Relaxed structures from a DFT study of an adatom of C on free-standing monolayer InSe

They can include metastable forms and reference structures, such as a clean host or a free molecule. Learned potentials proposed many of the starting structures, and made any amorphous part.

A slab (CIn72Se72, charge +1, net moment 1 μB), relaxed in rev-vdW-DF2:
145
Lattice="24.2958 0 0 -12.1479 21.0408 0 0 0 21" pbc="T T F"
Se 0.001 2.399 7.215
Se -10.006 19.826 7.232
Se 4.128 2.31 7.283
Se 8.135 2.332 7.349
Se 2.026 5.921 7.327
Se -5.997 19.838 7.32
Se 12.153 2.336 7.382
Se 16.177 2.334 7.384
Se 6.089 5.864 7.362
Se 10.125 5.862 7.39
Se 14.165 5.862 7.406
Se 18.21 5.878 7.392
Se -4.04 9.328 7.44
Se 0.002 9.353 7.404
Se 4.066 9.37 7.416
Se 8.102 9.378 7.42
Se 12.142 9.377 7.417
Se 16.191 9.372 7.417
Se -6.056 12.84 7.411
Se -2.003 12.834 7.42
Se 2.046 12.854 7.426
Se 6.095 12.878 7.45
Se 10.123 12.883 7.437
Se 14.169 12.876 7.417
Se -8.058 16.338 7.365
Se -4.005 16.332 7.385
Se 0.033 16.347 7.415
Se 4.072 16.365 7.436
Se 12.143 16.378 7.411
Se -1.981 19.851 7.376
Se 2.05 19.863 7.418
Se 10.111 19.891 7.369
Se -2.032 5.805 7.493
Se 8.121 16.399 7.49
Se 6.086 19.88 7.457
Se 20.255 2.348 7.55
In 0.119 0.024 8.401
In 2.084 3.529 8.474
In 6.114 3.513 8.62
In -10.074 17.533 8.621
In -6.029 17.518 8.647
In -8.018 21.014 8.588
In -4.007 21.033 8.641
In 12.161 0.003 8.682
In 16.188 0.02 8.715
In -1.918 3.453 8.716
In 10.132 3.517 8.667
In 14.154 3.519 8.683
In 18.144 3.559 8.681
In 0.016 7.032 8.698
In 4.068 7.018 8.667
In 8.102 7.027 8.683
In 12.136 7.033 8.695
In 16.179 7.037 8.7
In 20.22 7.004 8.739
In -6.07 10.514 8.715
In -2.013 10.507 8.722
In 2.03 10.515 8.708
In 6.082 10.531 8.727
In 10.123 10.537 8.72
In 14.166 10.538 8.709
In -8.078 14.019 8.693
In -4.028 14.009 8.699
In 0.015 14.013 8.713
In 4.056 14.026 8.731
In 12.155 14.038 8.718
In -1.998 17.521 8.685
In 2.038 17.527 8.717
In 6.064 17.539 8.75
In 10.165 17.585 8.708
In 8.119 21.01 8.728
In 8.112 14.037 8.75
In 0.437 0.425 11.16
In 1.925 3.213 11.322
In 6.084 3.507 11.425
In -10.086 17.568 11.424
In -7.977 21.007 11.401
In -4.012 21.035 11.449
In 12.134 0.004 11.489
In 16.126 0.029 11.523
In 20.06 0.039 11.535
In 10.101 3.517 11.474
In 14.104 3.528 11.492
In 18.024 3.599 11.468
In 4.011 6.917 11.474
In 0.003 6.963 11.498
In 8.083 7.021 11.491
In 12.117 7.039 11.502
In 20.202 6.992 11.544
In 16.153 7.055 11.51
In -2.01 10.481 11.529
In 2.021 10.484 11.515
In 6.058 10.498 11.536
In 10.114 10.543 11.529
In 18.219 10.519 11.523
In 14.156 10.55 11.517
In -8.086 14.037 11.5
In -4.029 14.002 11.505
In 0.01 14 11.521
In 4.048 14.012 11.538
In 12.152 14.06 11.526
In -6.031 17.514 11.455
In -2.008 17.518 11.492
In 2.026 17.52 11.525
In 10.194 17.622 11.528
In 22.278 3.466 11.577
In 8.111 14.049 11.558
In 6.051 17.536 11.553
Se 1.967 5.577 12.646
Se -10.083 19.947 12.645
C 23.16 0.335 12.705
Se 4.05 2.302 12.67
Se 8.08 2.327 12.745
Se 20.072 2.411 12.708
Se -8.086 16.402 12.749
Se -6.018 19.849 12.749
Se 12.105 2.34 12.783
Se 16.106 2.359 12.821
Se -2.029 5.81 12.818
Se 6.061 5.811 12.762
Se 10.101 5.845 12.78
Se 14.138 5.861 12.788
Se 18.156 5.872 12.834
Se -4.051 9.331 12.817
Se 0.013 9.284 12.813
Se 4.025 9.263 12.783
Se 8.095 9.345 12.809
Se 12.139 9.369 12.807
Se 16.177 9.379 12.811
Se -2.014 12.825 12.808
Se 2.029 12.82 12.815
Se -6.069 12.863 12.8
Se 6.08 12.854 12.826
Se 10.14 12.886 12.832
Se 14.178 12.894 12.805
Se -4.033 16.348 12.778
Se 0.003 16.345 12.803
Se 4.045 16.351 12.838
Se 8.15 16.446 12.805
Se 12.204 16.436 12.789
Se -2.021 19.862 12.775
Se 1.991 19.867 12.808
Se 5.983 19.878 12.865
Se 9.91 19.901 13.162
Se 23.06 1.8 13.785

A slab (CIn72Se72), relaxed in rev-vdW-DF2:
145
Lattice="24.2958 0 0 -12.1479 21.0408 0 0 0 21" pbc="T T F"
Se 4.114 2.317 7.128
Se 8.142 2.332 7.222
Se 0.055 2.37 7.213
Se 2.023 5.902 7.164
Se 6.082 5.864 7.244
Se -6.017 19.845 7.217
Se -10.06 19.867 7.175
Se 12.16 2.337 7.259
Se 16.186 2.335 7.269
Se 10.126 5.866 7.266
Se 14.17 5.865 7.292
Se 18.222 5.88 7.286
Se -4.037 9.318 7.339
Se 0 9.341 7.304
Se 4.065 9.366 7.307
Se 8.103 9.381 7.3
Se 12.144 9.382 7.301
Se 16.194 9.374 7.308
Se -6.059 12.842 7.305
Se -2.007 12.83 7.312
Se 2.043 12.853 7.311
Se 6.095 12.88 7.335
Se 10.126 12.89 7.327
Se 14.169 12.883 7.309
Se -4.012 16.335 7.274
Se 0.03 16.345 7.302
Se -8.07 16.351 7.266
Se 4.071 16.364 7.323
Se 12.15 16.392 7.311
Se -1.984 19.849 7.256
Se 2.049 19.863 7.303
Se 10.137 19.917 7.281
Se -2.021 5.775 7.427
Se 8.123 16.404 7.381
Se 6.089 19.884 7.353
Se 20.286 2.351 7.49
In 0.099 0.023 8.528
In 4.101 0.016 8.474
In 6.082 3.489 8.476
In 10.129 3.516 8.538
In 2.151 3.566 8.517
In 4.026 6.989 8.534
In -6.038 17.531 8.539
In -10.077 17.577 8.528
In -4.019 21.037 8.518
In 12.156 0.004 8.56
In 16.192 0.021 8.601
In 14.161 3.517 8.562
In 18.162 3.555 8.571
In 0.059 6.997 8.583
In 8.091 7.022 8.557
In 12.135 7.034 8.573
In 16.189 7.035 8.588
In 20.24 6.991 8.643
In -6.064 10.513 8.606
In -2.009 10.499 8.615
In 2.028 10.509 8.592
In 6.078 10.528 8.609
In 10.12 10.542 8.601
In 14.167 10.545 8.596
In -8.081 14.033 8.584
In -4.029 14.013 8.588
In 0.014 14.01 8.599
In 4.055 14.024 8.615
In 8.111 14.045 8.636
In 12.155 14.057 8.609
In -2.004 17.523 8.568
In 2.037 17.527 8.601
In 6.066 17.543 8.638
In 10.167 17.616 8.592
In 8.139 20.998 8.635
In -1.854 3.421 8.674
In 8.129 0 11.325
In 0.435 0.602 11.256
In 1.859 3.174 11.307
In 6.066 3.492 11.283
In 10.1 3.517 11.343
In 3.971 6.88 11.348
In -6.038 17.525 11.345
In -10.09 17.614 11.332
In -7.997 21.037 11.293
In 12.129 0.005 11.366
In 16.122 0.028 11.408
In 20.069 0.016 11.442
In 14.106 3.526 11.369
In 18.025 3.595 11.353
In 0.022 6.941 11.391
In 8.071 7.018 11.363
In 12.114 7.04 11.379
In 20.215 6.98 11.446
In 16.16 7.053 11.397
In -6.072 10.519 11.413
In -2.009 10.475 11.421
In 2.021 10.477 11.399
In 6.052 10.492 11.416
In 10.109 10.547 11.41
In 14.157 10.556 11.402
In -4.029 14.006 11.393
In 0.01 13.997 11.406
In 4.045 14.007 11.421
In -8.087 14.051 11.39
In 8.107 14.055 11.442
In 12.153 14.075 11.415
In -2.011 17.521 11.375
In 2.024 17.52 11.409
In 6.049 17.535 11.441
In 10.204 17.64 11.412
In -1.958 3.428 11.556
Se 4.088 2.316 12.584
Se 8.088 2.335 12.61
Se 20.043 2.397 12.601
Se 1.963 5.587 12.598
Se 6.056 5.806 12.619
Se -8.086 16.406 12.64
Se -6.017 19.859 12.626
Se -10.062 19.955 12.585
C 23.111 0.354 12.749
Se 12.104 2.343 12.657
Se 16.098 2.359 12.704
Se -2.022 5.823 12.73
Se 10.097 5.847 12.651
Se 14.135 5.861 12.664
Se 18.153 5.87 12.727
Se 4.026 9.249 12.651
Se -4.053 9.333 12.711
Se 0.015 9.283 12.695
Se 8.095 9.343 12.686
Se 12.137 9.371 12.686
Se 16.175 9.38 12.695
Se -2.014 12.826 12.694
Se 2.028 12.817 12.699
Se 6.077 12.85 12.707
Se -6.069 12.865 12.686
Se 10.138 12.888 12.713
Se 14.178 12.896 12.691
Se 0 16.344 12.684
Se 4.039 16.346 12.72
Se -4.032 16.351 12.664
Se 8.148 16.446 12.687
Se 12.203 16.439 12.682
Se -2.024 19.864 12.653
Se 1.981 19.867 12.687
Se 5.959 19.87 12.754
Se 9.869 19.861 13.078
Se 22.844 1.755 13.872

A slab (CIn72Se72, charge -1, net moment 1 μB), relaxed in rev-vdW-DF2:
145
Lattice="24.2958 0 0 -12.1479 21.0408 0 0 0 21" pbc="T T F"
Se 20.235 2.409 7.123
Se 16.18 2.328 7.248
Se -0.037 2.422 7.151
Se -2.033 5.922 7.214
Se 18.203 5.889 7.212
Se -4.05 9.411 7.249
Se 6.03 19.831 7.179
Se 4.01 2.304 7.341
Se 8.059 2.315 7.334
Se 12.116 2.322 7.302
Se 6.049 5.82 7.309
Se 10.093 5.821 7.298
Se 14.149 5.833 7.258
Se 2.022 5.883 7.265
Se 8.082 9.338 7.311
Se 12.128 9.341 7.29
Se 0.011 9.41 7.274
Se 4.059 9.38 7.304
Se 16.188 9.369 7.252
Se -6.082 12.895 7.31
Se -2.018 12.904 7.307
Se 2.05 12.899 7.323
Se 10.097 12.851 7.313
Se 14.174 12.862 7.284
Se -4.064 16.389 7.336
Se 0.003 16.39 7.321
Se 4.078 16.376 7.331
Se -10.179 19.842 7.319
Se -2.06 19.88 7.346
Se 2.009 19.879 7.32
Se 10.063 19.877 7.315
Se 6.108 12.898 7.356
Se -8.139 16.381 7.391
Se -6.139 19.871 7.41
Se 8.205 16.431 7.515
Se 12.087 16.409 7.565
In -0.063 0.11 8.543
In 1.948 3.525 8.531
In 18.241 3.524 8.47
In 22.227 3.551 8.474
In 16.183 7.018 8.526
In -4.067 7.053 8.509
In -0.016 7.053 8.535
In 4.098 21.026 8.548
In 20.117 0.094 8.569
In 6.029 3.488 8.615
In 10.098 3.487 8.599
In 14.17 3.492 8.552
In 4.035 7.031 8.581
In 8.074 6.995 8.591
In 12.133 6.993 8.564
In 6.08 10.54 8.61
In 10.11 10.511 8.594
In 14.166 10.515 8.56
In 18.21 10.534 8.555
In -2.026 10.551 8.566
In 2.033 10.552 8.589
In -4.052 14.045 8.608
In 12.138 13.965 8.622
In 16.175 14.019 8.622
In 0.014 14.054 8.606
In 4.072 14.058 8.635
In -2.025 17.539 8.623
In 2.044 17.545 8.607
In 6.082 17.598 8.624
In -0.009 21.037 8.615
In 8.132 14.045 8.681
In -6.091 17.517 8.662
In -10.13 17.584 8.729
In -8.219 21.016 8.652
In -4.085 21.033 8.65
In 10.135 17.741 8.876
In 23.596 0.176 11.268
In 1.922 3.51 11.336
In 18.239 3.52 11.276
In -2.082 3.635 11.296
In 16.195 6.991 11.329
In -4.074 7.058 11.315
In -0.009 7.062 11.342
In 20.671 0.069 11.359
In 6.007 3.467 11.421
In 10.096 3.472 11.407
In 14.182 3.475 11.357
In 4.024 7.015 11.386
In 8.069 6.974 11.397
In 12.137 6.966 11.37
In 14.192 10.449 11.366
In -2.018 10.544 11.373
In 6.074 10.52 11.417
In 10.11 10.47 11.403
In 18.228 10.503 11.361
In 2.04 10.554 11.395
In 12.194 13.84 11.403
In 16.217 13.943 11.429
In -4.034 14.034 11.416
In 0.029 14.056 11.413
In 4.094 14.068 11.442
In -2 17.538 11.429
In 2.075 17.554 11.413
In 6.153 17.592 11.433
In 0.038 21.032 11.422
In 4.234 21.034 11.363
In 8.145 14.006 11.483
In -10.044 17.394 11.544
In -6.064 17.495 11.465
In -8.303 20.993 11.478
In -4.097 21.022 11.456
In 10.204 17.629 11.763
Se 16.241 2.348 12.614
Se -0.121 2.448 12.624
Se 20.235 2.443 12.607
Se 14.181 5.818 12.639
Se -2.052 5.943 12.622
Se 1.985 5.856 12.639
Se 18.223 5.853 12.6
Se 16.22 9.303 12.65
Se -4.042 9.366 12.65
Se 6.352 19.963 12.624
Se 3.932 2.338 12.681
Se 8.056 2.332 12.716
Se 12.153 2.34 12.683
Se 6.032 5.821 12.686
Se 10.108 5.818 12.678
Se 4.04 9.349 12.687
Se 8.083 9.305 12.692
Se 12.155 9.297 12.659
Se 0.008 9.385 12.662
Se 14.227 12.727 12.723
Se -6.032 12.809 12.694
Se 6.085 12.841 12.732
Se 10.145 12.767 12.746
Se -1.998 12.87 12.686
Se 2.051 12.885 12.701
Se 12.247 16.117 12.71
Se -4.009 16.36 12.732
Se 0.041 16.391 12.708
Se 4.102 16.415 12.715
Se -6.171 19.861 12.708
Se -2.018 19.879 12.711
Se 2.132 19.909 12.656
Se -7.994 16.229 12.792
Se 8.08 16.329 12.793
C 12.369 19.961 12.775
Se -10.072 19.625 13.128
Se 11.141 19.087 13.877

A slab (CIn72Se72, charge -2), relaxed in rev-vdW-DF2:
145
Lattice="24.2958 0 0 -12.1479 21.0408 0 0 0 21" pbc="T T F"
Se -8.077 16.402 6.931
Se 12.12 16.401 6.93
Se 2.025 19.863 6.94
Se 4.042 2.285 7.041
Se 8.098 2.335 6.96
Se 12.149 2.346 6.954
Se 16.198 2.347 6.955
Se 20.25 2.339 6.972
Se -2.026 5.826 6.988
Se 2.021 5.804 6.989
Se 6.075 5.831 6.976
Se 10.125 5.853 6.972
Se 14.173 5.862 6.965
Se 18.219 5.853 6.975
Se 0 9.322 6.979
Se 4.047 9.323 6.976
Se -4.056 9.35 6.979
Se 8.106 9.351 6.977
Se 12.153 9.374 6.976
Se 16.192 9.374 6.976
Se -2.019 12.84 6.963
Se 2.024 12.836 6.969
Se 6.068 12.841 6.96
Se -6.084 12.874 6.981
Se 10.133 12.874 6.981
Se 14.172 12.901 6.982
Se -4.041 16.36 6.968
Se 0.003 16.351 6.963
Se 4.047 16.351 6.963
Se 8.091 16.363 6.966
Se -6.095 19.871 6.992
Se -2.02 19.864 6.957
Se 6.07 19.864 6.954
Se 10.173 19.892 7.043
Se -0.003 2.252 7.072
Se -10.162 19.951 7.109
In 10.111 3.5 8.248
In 14.173 3.514 8.242
In 8.093 14.032 8.249
In 2.025 17.53 8.243
In -4.074 21.023 8.242
In 0.001 21.038 8.231
In 4.051 21.037 8.23
In 8.12 21.023 8.246
In -1.997 3.471 8.286
In 2.013 3.451 8.307
In 6.051 3.475 8.267
In 18.236 3.501 8.254
In -4.04 7.006 8.267
In 0.008 6.976 8.276
In 4.038 6.975 8.269
In 8.087 7.007 8.263
In 12.146 7.032 8.255
In 16.199 7.033 8.257
In -6.075 10.543 8.266
In -2.02 10.506 8.259
In 2.024 10.495 8.26
In 6.068 10.507 8.256
In 10.124 10.544 8.265
In 14.172 10.571 8.261
In -4.044 14.029 8.252
In -0.001 14.014 8.252
In 4.05 14.014 8.251
In -8.101 14.113 8.259
In 12.149 14.116 8.259
In -6.081 17.544 8.271
In -2.028 17.529 8.253
In 6.079 17.53 8.254
In 10.128 17.548 8.276
In -10.13 17.552 8.335
In -8.11 20.995 8.499
In 12.15 21.005 8.655
In 14.173 3.52 11.047
In 2.026 17.527 11.049
In -4.018 21.03 11.044
In 0.02 21.038 11.035
In 4.035 21.038 11.033
In 8.073 21.031 11.045
In 2.009 3.399 11.114
In 6.044 3.438 11.07
In 22.303 3.433 11.091
In 10.116 3.506 11.054
In 18.232 3.505 11.06
In -4.038 7.005 11.073
In 0.01 6.959 11.084
In 4.038 6.96 11.076
In 8.085 7.005 11.07
In 12.147 7.041 11.061
In 16.197 7.041 11.062
In -2.017 10.497 11.065
In 2.025 10.487 11.067
In 6.066 10.498 11.061
In -6.082 10.563 11.072
In 10.132 10.565 11.071
In 14.171 10.591 11.067
In -4.038 14.015 11.057
In 0.001 14.008 11.059
In 4.05 14.008 11.058
In 8.087 14.016 11.054
In -8.127 14.181 11.07
In 12.177 14.192 11.07
In -6.051 17.53 11.089
In -2.019 17.529 11.061
In 6.072 17.529 11.062
In 10.096 17.538 11.092
In -10.117 18.132 11.132
In -8.246 20.634 11.405
In 12.296 20.659 11.621
Se 4.064 2.244 12.342
Se 8.121 2.328 12.35
Se 12.157 2.34 12.328
Se 16.187 2.338 12.329
Se 10.133 5.851 12.344
Se 14.172 5.859 12.341
Se 18.21 5.853 12.347
Se -4.06 9.359 12.35
Se 8.108 9.358 12.347
Se 12.157 9.38 12.35
Se 16.186 9.381 12.35
Se 2.026 12.834 12.345
Se 6.065 12.831 12.348
Se -6.098 12.907 12.335
Se 10.149 12.911 12.332
Se 14.171 12.929 12.342
Se 0.013 16.347 12.34
Se 4.038 16.347 12.339
Se -8.155 16.506 12.338
Se 12.21 16.518 12.34
Se -1.968 19.87 12.336
Se 2.027 19.865 12.336
Se 6.018 19.87 12.336
Se -0.018 2.311 12.431
Se 20.219 2.326 12.362
Se -2.035 5.82 12.36
Se 2.029 5.799 12.371
Se 6.08 5.814 12.354
Se 0.001 9.321 12.354
Se 4.049 9.319 12.35
Se -2.014 12.833 12.351
Se -4.01 16.328 12.356
Se 8.058 16.321 12.357
Se -5.864 19.802 12.444
Se 9.874 19.781 12.476
C -11.2 20.523 13.766
Se -9.481 20.471 14.07
